Relaxed structures: Pm-3m TiRu(110) on Pnma CaTiO3(100)

3 cells of TiRu(110) on 1 of CaTiO3(100), with [1-11] along [001]; the film is strained by +1.5% and +1.1% in the plane and −0.8% along its normal. The learned potential PET-MAD placed the film on the substrate, for up to three pairs of terminations. DFT then relaxed up to 6 Å on each side of the interface, with the rest of the substrate held and the rest of the film rigid, and the same atoms of each slab alone.

The interface (14 Ca, 42 O, 18 Ru and 32 Ti atoms), relaxed in r2SCAN+rVV10:
106
Lattice="5.3625 0 0 0 7.62 0 0 0 44.8" pbc="T T F"
O 3.659 0.098 7.128
O 3.658 3.716 7.124
O 0.365 1.906 7.78
Ca 2.693 5.717 7.884
O 5.293 5.716 8.005
Ti 5.133 0.077 8.077
Ti 5.133 3.736 8.075
Ca 2.589 1.908 8.2
O 1.648 4.031 9.146
O 1.648 7.401 9.146
O 4.328 0.264 9.699
O 4.329 3.547 9.699
Ca 0.031 5.715 10.532
O 2.291 1.906 10.674
Ti 2.605 3.816 10.736
Ti 2.604 7.617 10.736
O 3.076 5.715 10.832
Ca 5.276 1.905 11.059
O 1.119 4.124 11.902
O 1.119 7.306 11.903
O 3.803 0.304 12.347
O 3.803 3.506 12.347
Ca 2.637 5.715 13.265
O 0.408 1.905 13.39
Ti 0 0 13.489
Ti 0 3.81 13.489
O 4.954 5.715 13.589
Ca 2.725 1.905 13.714
O 1.559 4.114 14.632
O 1.559 7.316 14.632
O 4.24 0.304 15.069
O 4.24 3.506 15.069
Ca 0.044 5.715 15.987
O 2.273 1.905 16.113
Ti 2.681 0 16.212
Ti 2.681 3.81 16.212
O 3.089 5.715 16.311
Ca 5.319 1.905 16.436
O 1.122 4.114 17.354
O 1.122 7.316 17.354
O 3.803 0.304 17.791
O 3.803 3.506 17.791
Ca 2.637 5.715 18.709
O 0.408 1.905 18.834
Ti 0 0 18.934
Ti 0 3.81 18.934
O 4.954 5.715 19.033
Ca 2.725 1.905 19.158
O 1.552 4.07 20.117
O 1.571 7.346 20.082
O 4.258 0.311 20.524
O 4.243 3.499 20.524
Ca 0.064 5.691 21.405
Ti 2.699 7.567 21.62
O 2.344 1.894 21.705
Ti 2.705 3.845 21.668
O 3.122 5.702 21.658
Ca 0.012 1.933 21.752
O 1.155 7.218 22.797
O 1.182 4.199 22.863
O 3.784 0.1 23.278
O 3.836 3.655 23.323
O 0.303 1.876 24.071
Ca 2.642 5.706 24.147
Ca 2.628 1.845 24.177
Ti 0.01 0.044 24.304
Ti 0.054 3.804 24.429
O 5.018 5.746 24.753
O 1.785 3.634 25.441
O 1.6 7.455 25.482
Ti 4.841 6.028 26.752
Ti 1.219 0.976 27.001
Ti 3.064 3.551 26.951
Ru 4.03 1.042 27.083
Ru 0.359 3.646 27.078
Ru 2.34 6.155 27.166
Ru 2.182 2.319 29.134
Ti 4.854 2.298 29.096
Ru 3.983 4.818 29.145
Ti 1.292 4.864 29.104
Ru 0.416 7.374 29.139
Ti 3.12 7.376 29.096
Ti 1.3 1.026 31.252
Ru 3.982 1.027 31.285
Ru 0.406 3.567 31.283
Ti 3.084 3.571 31.25
Ru 2.196 6.108 31.28
Ti 4.87 6.098 31.257
Ru 2.193 2.296 33.381
Ti 4.872 2.297 33.407
Ti 1.297 4.837 33.407
Ru 3.981 4.836 33.381
Ru 0.406 7.376 33.381
Ti 3.084 7.377 33.407
Ru 3.982 1.027 35.535
Ru 0.407 3.567 35.535
Ru 2.194 6.107 35.535
Ti 1.299 1.031 35.603
Ti 3.087 3.571 35.603
Ti 4.874 6.111 35.603
Ru 2.199 2.295 37.539
Ru 3.986 4.835 37.539
Ru 0.411 7.375 37.539
Ti 4.876 2.303 37.699
Ti 1.301 4.843 37.699
Ti 3.088 7.383 37.699

The strained slab of Pm-3m TiRu(110) alone (18 Ru and 18 Ti atoms), relaxed in r2SCAN+rVV10:
36
Lattice="5.3625 0 0 0 7.62 0 0 0 24" pbc="T T F"
Ti 1.308 1.014 6.652
Ti 3.098 3.553 6.651
Ti 4.886 6.09 6.651
Ru 3.994 1.002 6.804
Ru 0.418 3.542 6.804
Ru 2.207 6.081 6.804
Ru 2.203 2.275 8.807
Ti 4.883 2.276 8.761
Ti 1.308 4.816 8.761
Ru 3.992 4.815 8.808
Ru 0.416 7.355 8.807
Ti 3.096 7.356 8.759
Ti 1.309 1.006 10.928
Ru 3.991 1.004 10.942
Ru 0.416 3.544 10.943
Ti 3.096 3.546 10.929
Ru 2.204 6.085 10.943
Ti 4.883 6.086 10.929
Ru 2.204 2.275 13.044
Ru 3.992 4.815 13.044
Ru 0.417 7.355 13.044
Ti 4.883 2.276 13.07
Ti 1.308 4.816 13.07
Ti 3.095 7.356 13.07
Ru 3.993 1.006 15.198
Ru 0.418 3.546 15.198
Ru 2.205 6.085 15.198
Ti 1.31 1.01 15.267
Ti 3.098 3.55 15.267
Ti 4.885 6.09 15.267
Ru 2.21 2.274 17.203
Ru 3.997 4.814 17.203
Ru 0.422 7.354 17.203
Ti 4.887 2.282 17.362
Ti 1.312 4.822 17.362
Ti 3.099 7.362 17.362
